Relaxed structures from a DFT study of the reaction O-H* + AlMe2(OiPr) → O-AlMe(OiPr)* + CH4 (first ligand exchange) on amorphous InGaZnO4 with 6.9 OH per nm²

They can include metastable forms, forms that only their symmetry keeps from distorting, and reference structures, such as a clean host or a free molecule. Many lattices were held, and may come from another functional. Learned potentials proposed many of the starting structures, and made any amorphous part.

A slab (1 Al, 5 C, 12 Ga, 27 H, 12 In, 56 O and 12 Zn atoms), relaxed in r2SCAN+rVV10 with the first 49 atoms held:
125
Lattice="10.829 0 0 0.3179 10.7511 0 0 0 27.5" pbc="T T F"
H 6.159 1.301 6.038
H 9.985 6.903 6
O 6.706 1.677 6.732
H 1.832 8.44 6.737
O 10.09 6.826 6.95
O 8.868 9.608 7.05
H 6.772 5.285 7.134
O 2.513 8.651 7.381
H 3.297 10.146 7.561
Zn 3.717 7.121 7.902
Zn 6.086 3.032 8.03
O 6.423 4.947 7.963
O 2.601 5.678 8.016
In 7.698 0.346 8.124
Zn 0.766 6.134 8.088
Ga 9.493 8.29 8.071
O 3.888 10.652 8.162
O 5.386 7.717 8.442
O 4.489 2.702 9.114
O 0.259 7.92 9.051
O 1.716 3.176 9.243
Zn 1.709 9.127 9.236
Ga 4.83 9.322 9.173
O 7.258 2.042 9.269
In 2.622 1.39 9.402
H 9.552 5.044 9.396
O 10.501 5.272 9.447
O 8.415 7.617 9.45
O 6.345 10.305 9.376
In 3.377 4.463 9.578
In 6.727 6.307 9.645
O 9.246 10.39 9.787
O 0.994 0.127 9.881
O 3.435 8.628 10.243
In 5.629 1.426 10.6
O 8.09 4.944 10.619
O 4.987 5.459 10.582
Ga 10.218 0.599 10.681
O 9.913 2.411 10.734
Zn 8.079 2.971 10.749
In 10.23 7.105 10.838
In 7.68 9.351 10.783
In 0.573 3.853 10.89
O 3.678 0.929 11.12
O 2.184 5.177 11.183
Zn 4.381 7.154 11.381
O 6.286 7.765 11.385
O 6.467 2.804 11.964
Zn 2.419 8.978 11.968
O 0.559 8.517 11.875
O 6.565 0.061 11.98
O 1.556 2.374 12.135
O 10.409 5.54 12.215
Zn 5.656 4.558 12.281
Ga 8.685 4.976 12.439
O 9.968 0.341 12.536
O 8.763 8.311 12.469
Ga 2.909 1.192 12.887
O 3.286 7.306 12.902
Ga 7.104 7.552 13.06
Ga 10.284 9.331 13.111
O 8.926 3.304 13.21
O 7.192 5.72 13.235
In 2.276 5.425 13.298
O 3.07 10.098 13.326
In 10.77 2.175 13.464
In 6.523 1.231 13.618
O 4.292 4.66 13.693
O 4.452 1.709 13.907
O 5.986 8.398 14.225
Zn 4.073 8.59 14.178
O 1.629 1.294 14.467
O 0.943 4.058 14.547
Ga 4.809 3.305 14.819
O 1.234 6.596 14.825
O 10.751 9.528 14.882
O 6.654 2.863 15.037
Ga 8.442 3.345 15.022
O 7.769 10.701 15.022
H 5.767 5.863 15.124
Zn 1.852 10.254 15.23
H 1.764 7.274 15.3
O 9.752 2.087 15.462
O 9.078 4.979 15.609
Ga 6.917 9.19 15.631
Zn 9.222 0.283 15.743
O 2.887 8.653 15.75
Ga 0.178 5.35 15.817
O 8.212 7.859 15.801
O 6.05 5.588 16.009
In 1.563 2.54 16.101
O 3.669 3.209 16.313
Ga 7.77 6.14 16.298
Zn 10.106 8.351 16.345
H 3.42 8.785 16.547
H 3.7 4.017 16.841
O 5.679 9.398 16.946
O 1.449 0.648 17.027
O 10.531 6.677 17.141
O 0.996 4.233 17.182
H 5.626 10.311 17.247
O 9.972 10.051 17.367
H 0.665 0.414 17.546
H 6.2 4.045 17.885
H 0.601 4.271 18.065
H 5.389 6.503 18.148
O 8.079 5.977 18.16
H 9.417 10.026 18.152
Al 9.784 6.413 18.739
H 7.545 3.481 18.904
C 6.67 4.136 18.868
C 7.07 5.575 19.13
C 5.908 6.545 19.109
H 6.253 7.569 19.266
H 10.171 3.847 19.405
H 8.722 8.649 19.508
H 5.957 3.797 19.625
C 10.426 4.848 19.782
C 9.6 8.06 19.809
H 10.475 8.719 19.763
H 5.198 6.293 19.902
H 0.67 4.855 20.013
H 7.57 5.636 20.106
H 9.934 4.906 20.762
H 9.448 7.823 20.869

A slab (1 Al, 5 C, 12 Ga, 27 H, 12 In, 56 O and 12 Zn atoms), relaxed in r2SCAN+rVV10 with the first 49 atoms held:
125
Lattice="10.829 0 0 0.3179 10.7511 0 0 0 27.5" pbc="T T F"
H 6.159 1.301 6.038
H 9.985 6.903 6
O 6.706 1.677 6.732
H 1.831 8.44 6.737
O 10.09 6.826 6.95
O 8.868 9.608 7.05
H 6.772 5.285 7.134
O 2.513 8.651 7.381
H 3.297 10.146 7.561
Zn 3.717 7.121 7.902
Zn 6.086 3.032 8.03
O 6.423 4.947 7.963
O 2.601 5.678 8.016
In 7.698 0.346 8.124
Zn 0.766 6.134 8.088
Ga 9.493 8.29 8.071
O 3.888 10.652 8.162
O 5.386 7.717 8.442
O 4.489 2.702 9.114
O 0.259 7.92 9.051
O 1.716 3.176 9.243
Zn 1.709 9.127 9.236
Ga 4.83 9.322 9.173
O 7.258 2.042 9.269
In 2.622 1.39 9.402
H 9.552 5.044 9.396
O 10.501 5.272 9.447
O 6.345 10.305 9.376
O 8.415 7.617 9.45
In 3.377 4.463 9.578
In 6.727 6.307 9.645
O 9.246 10.389 9.787
O 0.994 0.127 9.881
O 3.435 8.629 10.243
In 5.629 1.426 10.6
O 8.09 4.944 10.619
O 4.987 5.459 10.582
Ga 10.218 0.599 10.681
O 9.913 2.411 10.734
Zn 8.079 2.971 10.749
In 10.23 7.105 10.838
In 7.68 9.351 10.783
In 0.573 3.853 10.89
O 3.678 0.929 11.12
O 2.184 5.177 11.183
Zn 4.381 7.154 11.381
O 6.287 7.765 11.385
O 6.467 2.804 11.964
Zn 2.419 8.977 11.968
O 0.56 8.515 11.875
O 6.566 0.061 11.98
O 1.556 2.375 12.136
O 10.409 5.539 12.215
Zn 5.653 4.558 12.281
Ga 8.684 4.976 12.439
O 9.968 0.342 12.536
O 8.764 8.311 12.468
Ga 2.909 1.193 12.888
O 3.285 7.305 12.902
Ga 7.105 7.553 13.06
Ga 10.286 9.332 13.11
O 8.925 3.304 13.211
O 7.191 5.721 13.236
In 2.27 5.426 13.297
O 3.069 10.098 13.326
In 10.77 2.178 13.464
In 6.525 1.232 13.618
O 4.289 4.66 13.694
O 4.452 1.707 13.909
O 5.986 8.401 14.223
Zn 4.072 8.587 14.178
O 1.628 1.295 14.466
O 0.943 4.061 14.545
Ga 4.807 3.304 14.818
O 1.217 6.606 14.816
O 10.753 9.531 14.881
O 6.653 2.862 15.039
Ga 8.441 3.343 15.024
O 7.772 10.703 15.023
H 5.764 5.858 15.118
Zn 1.854 10.252 15.228
H 1.756 7.273 15.296
O 9.753 2.088 15.464
O 9.075 4.979 15.608
Ga 6.919 9.191 15.629
Zn 9.225 0.282 15.744
O 2.888 8.651 15.75
Ga 0.174 5.352 15.813
O 8.212 7.858 15.797
O 6.045 5.589 16.005
In 1.562 2.539 16.101
O 3.668 3.207 16.313
Ga 7.766 6.14 16.294
Zn 10.108 8.348 16.339
H 3.422 8.784 16.546
H 3.697 4.017 16.839
O 5.684 9.4 16.947
O 1.449 0.646 17.026
O 10.53 6.676 17.14
O 0.996 4.234 17.178
H 5.628 10.314 17.243
O 9.973 10.046 17.367
H 0.665 0.41 17.544
H 6.221 4.024 17.856
H 0.599 4.272 18.061
H 5.38 6.474 18.145
O 8.074 5.977 18.156
H 9.416 10.017 18.15
Al 9.78 6.411 18.736
C 6.689 4.112 18.841
H 7.573 3.469 18.872
C 7.069 5.553 19.119
C 5.895 6.509 19.108
H 6.228 7.535 19.28
H 10.173 3.844 19.396
H 8.718 8.646 19.505
H 5.979 3.754 19.592
C 10.42 4.845 19.778
C 9.595 8.056 19.808
H 10.471 8.713 19.767
H 5.187 6.237 19.896
H 0.664 4.857 20.014
H 7.568 5.61 20.097
H 9.922 4.897 20.755
H 9.439 7.816 20.867

A slab (1 Al, 4 C, 12 Ga, 23 H, 12 In, 56 O and 12 Zn atoms), relaxed in r2SCAN+rVV10 with the first 49 atoms held:
120
Lattice="10.829 0 0 0.3179 10.7511 0 0 0 27.5" pbc="T T F"
H 6.159 1.301 6.038
H 9.985 6.903 6
O 6.706 1.677 6.732
H 1.831 8.44 6.737
O 10.09 6.826 6.95
O 8.868 9.608 7.05
H 6.772 5.285 7.134
O 2.513 8.651 7.381
H 3.297 10.146 7.561
Zn 3.717 7.121 7.902
Zn 6.086 3.032 8.03
O 6.423 4.947 7.963
O 2.601 5.678 8.016
In 7.698 0.346 8.124
Zn 0.766 6.134 8.088
Ga 9.493 8.29 8.071
O 3.888 10.652 8.162
O 5.386 7.717 8.442
O 4.489 2.702 9.114
O 0.259 7.92 9.051
O 1.716 3.176 9.243
Zn 1.709 9.127 9.236
Ga 4.83 9.322 9.173
O 7.258 2.042 9.269
In 2.622 1.39 9.402
H 9.552 5.044 9.396
O 10.501 5.272 9.447
O 6.345 10.305 9.376
O 8.415 7.617 9.45
In 3.377 4.463 9.578
In 6.727 6.307 9.645
O 9.246 10.389 9.787
O 0.994 0.127 9.881
O 3.435 8.629 10.243
In 5.629 1.426 10.6
O 8.09 4.944 10.619
O 4.987 5.459 10.582
Ga 10.218 0.599 10.681
O 9.913 2.411 10.734
Zn 8.079 2.971 10.749
In 10.23 7.105 10.838
In 7.68 9.351 10.783
In 0.573 3.853 10.89
O 3.678 0.929 11.12
O 2.184 5.177 11.183
Zn 4.381 7.154 11.381
O 6.287 7.765 11.385
O 6.467 2.804 11.964
Zn 2.419 8.977 11.968
O 0.55 8.52 11.889
O 6.553 0.051 11.99
O 1.538 2.329 12.108
O 10.4 5.539 12.208
Zn 5.664 4.561 12.292
Ga 8.677 4.984 12.441
O 9.956 0.335 12.538
O 8.748 8.31 12.507
Ga 2.89 1.198 12.89
O 3.328 7.34 12.913
Ga 7.077 7.537 13.061
Ga 10.281 9.33 13.137
O 8.904 3.28 13.165
O 7.158 5.707 13.204
In 2.336 5.443 13.262
O 3.026 10.119 13.338
In 10.759 2.167 13.448
In 6.526 1.238 13.62
O 4.292 4.644 13.698
O 4.441 1.677 13.913
Zn 4.08 8.645 14.197
O 6.001 8.329 14.305
O 0.979 4.083 14.433
O 1.613 1.369 14.521
O 1.209 6.674 14.648
Ga 4.738 3.269 14.822
O 10.717 9.58 14.922
O 6.616 2.895 15.036
Ga 8.397 3.411 14.966
O 7.745 10.7 15.046
H 1.714 7.326 15.179
O 9.069 5.119 15.299
Zn 1.833 10.334 15.273
O 9.705 2.156 15.459
Ga 10.979 5.389 15.551
H 5.864 6.038 15.596
Zn 9.195 0.335 15.749
O 2.853 8.713 15.749
Ga 6.884 9.202 15.702
In 1.38 2.654 16.158
O 8.183 7.958 16.17
O 3.562 3.249 16.301
O 6.264 5.613 16.368
Ga 8.009 6.154 16.468
Zn 10.112 8.457 16.458
H 3.397 8.834 16.543
H 3.723 3.994 16.895
O 5.536 9.539 16.88
O 10.559 6.706 16.976
H 5.428 10.482 17.039
O 1.347 0.745 17.066
O 0.519 4.283 17.142
O 9.927 10.168 17.452
H 0.585 0.498 17.61
H 7.11 3.934 17.841
O 8.655 5.28 18.072
H 9.241 10.149 18.126
H 9.224 2.674 18.22
Al 10.501 5.437 18.207
C 7.794 4.246 18.64
C 8.641 3.062 19.063
H 7.995 2.259 19.43
H 6.404 5.696 19.409
C 6.99 4.849 19.771
H 9.324 3.336 19.873
C 0.296 5.657 20.036
H 1.22 6.245 20.06
H 6.302 4.107 20.185
H 0.522 4.701 20.521
H 7.654 5.191 20.57
H 10.4 6.177 20.67

A slab (1 Al, 4 C, 12 Ga, 23 H, 12 In, 56 O and 12 Zn atoms), relaxed in r2SCAN+rVV10 with the first 49 atoms held:
120
Lattice="10.829 0 0 0.3179 10.7511 0 0 0 27.5" pbc="T T F"
H 6.159 1.301 6.038
H 9.985 6.903 6
O 6.706 1.677 6.732
H 1.831 8.44 6.737
O 10.09 6.826 6.95
O 8.868 9.608 7.05
H 6.772 5.285 7.134
O 2.513 8.651 7.381
H 3.297 10.146 7.561
Zn 3.717 7.121 7.902
Zn 6.086 3.032 8.03
O 6.423 4.947 7.963
O 2.601 5.678 8.016
In 7.698 0.346 8.124
Zn 0.766 6.134 8.088
Ga 9.493 8.29 8.071
O 3.888 10.652 8.162
O 5.386 7.717 8.442
O 4.489 2.702 9.114
O 0.259 7.92 9.051
O 1.716 3.176 9.243
Zn 1.709 9.127 9.236
Ga 4.83 9.322 9.173
O 7.258 2.042 9.269
In 2.622 1.39 9.402
H 9.552 5.044 9.396
O 10.501 5.272 9.447
O 6.345 10.305 9.376
O 8.415 7.617 9.45
In 3.377 4.463 9.578
In 6.727 6.307 9.645
O 9.246 10.389 9.787
O 0.994 0.127 9.881
O 3.435 8.629 10.243
In 5.629 1.426 10.6
O 8.09 4.944 10.619
O 4.987 5.459 10.582
Ga 10.218 0.599 10.681
O 9.913 2.411 10.734
Zn 8.079 2.971 10.749
In 10.23 7.105 10.838
In 7.68 9.351 10.783
In 0.573 3.853 10.89
O 3.678 0.929 11.12
O 2.184 5.177 11.183
Zn 4.381 7.154 11.381
O 6.287 7.765 11.385
O 6.467 2.804 11.964
Zn 2.419 8.977 11.968
O 0.572 8.501 11.88
O 6.596 0.079 11.981
O 1.533 2.368 12.132
O 10.401 5.543 12.227
Zn 5.662 4.561 12.284
Ga 8.671 4.982 12.443
O 8.786 8.317 12.427
O 9.958 0.344 12.527
Ga 2.877 1.194 12.869
O 3.288 7.315 12.901
Ga 7.14 7.577 13.086
Ga 10.292 9.335 13.088
O 8.906 3.305 13.202
O 7.173 5.733 13.243
In 2.291 5.433 13.293
O 3.022 10.112 13.329
In 10.747 2.173 13.466
In 6.484 1.205 13.639
O 4.288 4.656 13.701
O 4.415 1.67 13.895
O 5.979 8.536 14.118
Zn 4.077 8.619 14.149
O 1.63 1.335 14.477
O 0.95 4.064 14.555
Ga 4.725 3.255 14.79
O 10.794 9.616 14.845
O 1.355 6.576 14.891
O 6.583 2.903 15.015
Ga 8.382 3.312 15.006
O 7.304 0.007 15.184
H 6.201 5.891 15.164
Zn 1.878 10.293 15.218
H 1.882 7.274 15.34
O 9.699 2.047 15.429
O 8.348 7.921 15.419
O 9.115 4.849 15.639
Ga 6.912 9.117 15.629
Zn 9.148 0.263 15.736
Ga 0.194 5.348 15.797
O 2.931 8.705 15.76
In 1.52 2.559 16.12
O 6.42 5.899 16.107
Zn 10.223 8.402 16.234
O 3.621 3.219 16.312
Ga 8.375 6.346 16.437
H 3.479 8.827 16.549
H 3.672 4.015 16.859
O 10.235 6.666 16.944
O 1.389 0.673 17.045
O 5.832 8.665 17.005
O 0.97 4.27 17.23
Al 5.812 6.987 17.433
O 9.914 10.029 17.373
H 0.588 0.437 17.536
H 3.379 6.2 17.62
H 0.493 4.285 18.065
O 7.475 6.602 18.149
H 9.233 9.983 18.05
C 4.231 6.255 18.313
H 4.412 5.243 18.697
H 8.801 7.974 18.929
H 3.884 6.855 19.161
H 9.712 5.737 19.259
C 8.131 7.181 19.293
H 6.496 8.542 19.695
C 8.968 6.113 19.965
C 7.084 7.778 20.213
H 8.331 5.29 20.302
H 6.408 6.997 20.575
H 9.495 6.527 20.829
H 7.563 8.243 21.078

A slab (1 Al, 4 C, 12 Ga, 23 H, 12 In, 56 O and 12 Zn atoms), relaxed in r2SCAN+rVV10 with the first 49 atoms held:
120
Lattice="10.829 0 0 0.3179 10.7511 0 0 0 27.5" pbc="T T F"
H 6.159 1.301 6.038
H 9.985 6.903 6
O 6.706 1.677 6.732
H 1.831 8.44 6.737
O 10.09 6.826 6.95
O 8.868 9.608 7.05
H 6.772 5.285 7.134
O 2.513 8.651 7.381
H 3.297 10.146 7.561
Zn 3.717 7.121 7.902
Zn 6.086 3.032 8.03
O 6.423 4.947 7.963
O 2.601 5.678 8.016
In 7.698 0.346 8.124
Zn 0.766 6.134 8.088
Ga 9.493 8.29 8.071
O 3.888 10.652 8.162
O 5.386 7.717 8.442
O 4.489 2.702 9.114
O 0.259 7.92 9.051
O 1.716 3.176 9.243
Zn 1.709 9.127 9.236
Ga 4.83 9.322 9.173
O 7.258 2.042 9.269
In 2.622 1.39 9.402
H 9.552 5.044 9.396
O 10.501 5.272 9.447
O 6.345 10.305 9.376
O 8.415 7.617 9.45
In 3.377 4.463 9.578
In 6.727 6.307 9.645
O 9.246 10.389 9.787
O 0.994 0.127 9.881
O 3.435 8.629 10.243
In 5.629 1.426 10.6
O 8.09 4.944 10.619
O 4.987 5.459 10.582
Ga 10.218 0.599 10.681
O 9.913 2.411 10.734
Zn 8.079 2.971 10.749
In 10.23 7.105 10.838
In 7.68 9.351 10.783
In 0.573 3.853 10.89
O 3.678 0.929 11.12
O 2.184 5.177 11.183
Zn 4.381 7.154 11.381
O 6.287 7.765 11.385
O 6.467 2.804 11.964
Zn 2.419 8.977 11.968
O 0.573 8.502 11.877
O 6.596 0.078 11.983
O 1.533 2.369 12.134
O 10.402 5.545 12.227
Zn 5.661 4.558 12.281
Ga 8.672 4.983 12.442
O 8.785 8.317 12.43
O 9.956 0.344 12.527
Ga 2.878 1.193 12.87
O 3.287 7.314 12.901
Ga 7.138 7.577 13.081
Ga 10.294 9.335 13.087
O 8.909 3.309 13.205
O 7.174 5.734 13.241
In 2.289 5.431 13.295
O 3.027 10.11 13.328
In 10.746 2.171 13.469
In 6.482 1.197 13.646
O 4.286 4.654 13.696
O 4.416 1.67 13.897
O 5.982 8.528 14.123
Zn 4.079 8.615 14.149
O 1.629 1.33 14.475
O 0.949 4.06 14.56
Ga 4.73 3.258 14.788
O 10.795 9.609 14.842
O 1.364 6.566 14.904
O 6.586 2.897 15.015
Ga 8.383 3.311 15.008
H 6.224 5.916 15.123
Zn 1.879 10.289 15.22
O 7.612 10.746 15.196
H 1.887 7.269 15.348
O 9.694 2.039 15.425
O 8.351 7.918 15.454
Ga 6.906 9.102 15.644
Zn 9.141 0.255 15.738
O 9.117 4.841 15.659
Ga 0.198 5.341 15.809
O 2.935 8.7 15.76
In 1.527 2.552 16.12
O 6.416 5.898 16.071
Zn 10.226 8.4 16.24
O 3.625 3.221 16.31
Ga 8.379 6.337 16.461
H 3.486 8.825 16.548
H 3.674 4.017 16.858
O 1.401 0.668 17.045
O 10.242 6.662 16.957
O 5.816 8.632 17.008
O 0.966 4.254 17.241
Al 5.79 6.948 17.414
O 9.953 10.038 17.368
H 0.592 0.427 17.522
H 3.352 6.185 17.67
H 0.462 4.245 18.061
O 7.424 6.513 18.15
H 9.291 9.966 18.062
C 4.231 6.211 18.329
H 4.412 5.187 18.681
H 9.773 5.66 19.143
H 9.433 8.108 19.12
H 3.923 6.792 19.205
H 7.805 8.795 19.416
C 7.909 6.644 19.495
H 8.439 4.553 19.584
C 8.517 8.017 19.711
C 8.894 5.527 19.782
H 7.028 6.528 20.14
H 9.213 5.557 20.827
H 8.773 8.164 20.763

A slab (1 Al, 4 C, 12 Ga, 23 H, 12 In, 56 O and 12 Zn atoms), relaxed in r2SCAN+rVV10 with the first 49 atoms held:
120
Lattice="10.829 0 0 0.3179 10.7511 0 0 0 27.5" pbc="T T F"
H 6.159 1.301 6.038
H 9.985 6.903 6
O 6.706 1.677 6.732
H 1.831 8.44 6.737
O 10.09 6.826 6.95
O 8.868 9.608 7.05
H 6.772 5.285 7.134
O 2.513 8.651 7.381
H 3.297 10.146 7.561
Zn 3.717 7.121 7.902
Zn 6.086 3.032 8.03
O 6.423 4.947 7.963
O 2.601 5.678 8.016
In 7.698 0.346 8.124
Zn 0.766 6.134 8.088
Ga 9.493 8.29 8.071
O 3.888 10.652 8.162
O 5.386 7.717 8.442
O 4.489 2.702 9.114
O 0.259 7.92 9.051
O 1.716 3.176 9.243
Zn 1.709 9.127 9.236
Ga 4.83 9.322 9.173
O 7.258 2.042 9.269
In 2.622 1.39 9.402
H 9.552 5.044 9.396
O 10.501 5.272 9.447
O 6.345 10.305 9.376
O 8.415 7.617 9.45
In 3.377 4.463 9.578
In 6.727 6.307 9.645
O 9.246 10.389 9.787
O 0.994 0.127 9.881
O 3.435 8.629 10.243
In 5.629 1.426 10.6
O 8.09 4.944 10.619
O 4.987 5.459 10.582
Ga 10.218 0.599 10.681
O 9.913 2.411 10.734
Zn 8.079 2.971 10.749
In 10.23 7.105 10.838
In 7.68 9.351 10.783
In 0.573 3.853 10.89
O 3.678 0.929 11.12
O 2.184 5.177 11.183
Zn 4.381 7.154 11.381
O 6.287 7.765 11.385
O 6.467 2.804 11.964
Zn 2.419 8.977 11.968
O 0.55 8.523 11.884
O 6.554 0.051 11.99
O 1.535 2.331 12.11
O 10.398 5.538 12.206
Zn 5.662 4.558 12.294
Ga 8.673 4.986 12.438
O 9.952 0.335 12.537
O 8.749 8.308 12.505
Ga 2.885 1.197 12.891
O 3.332 7.34 12.914
Ga 7.077 7.54 13.061
Ga 10.282 9.329 13.135
O 8.905 3.294 13.18
O 7.16 5.709 13.212
In 2.334 5.443 13.259
O 3.024 10.119 13.338
In 10.753 2.168 13.447
In 6.522 1.235 13.622
O 4.29 4.644 13.701
O 4.437 1.672 13.912
Zn 4.081 8.646 14.198
O 6.005 8.33 14.309
O 0.973 4.084 14.439
O 1.608 1.368 14.522
O 1.184 6.681 14.605
Ga 4.727 3.262 14.822
O 10.715 9.58 14.919
O 6.61 2.896 15.024
Ga 8.394 3.411 14.98
O 7.741 10.695 15.049
H 1.686 7.329 15.142
Zn 1.83 10.333 15.274
O 9.062 5.111 15.368
O 9.704 2.149 15.454
H 5.876 5.98 15.547
Ga 10.982 5.395 15.551
Zn 9.193 0.331 15.746
O 2.855 8.716 15.746
Ga 6.893 9.192 15.71
In 1.357 2.65 16.162
O 8.188 7.939 16.18
O 3.548 3.244 16.299
O 6.236 5.6 16.362
Ga 7.975 6.145 16.507
Zn 10.117 8.452 16.456
H 3.388 8.826 16.547
H 3.705 3.992 16.89
O 5.562 9.52 16.909
O 10.674 6.736 16.968
O 1.334 0.74 17.067
H 5.449 10.463 17.066
O 0.505 4.278 17.151
O 9.912 10.16 17.451
H 0.571 0.491 17.61
H 6.881 3.49 17.558
H 8.467 2.804 18.008
H 9.219 10.138 18.118
O 8.706 5.447 18.161
Al 10.563 5.49 18.208
C 7.57 3.308 18.389
H 6.064 5.627 18.757
H 7.076 2.633 19.094
C 7.937 4.612 19.073
C 6.739 5.384 19.582
H 8.616 4.405 19.912
C 0.348 5.631 20.048
H 1.397 5.945 20.085
H 7.057 6.311 20.064
H 6.19 4.786 20.315
H 0.289 4.68 20.589
H 10.603 6.365 20.624
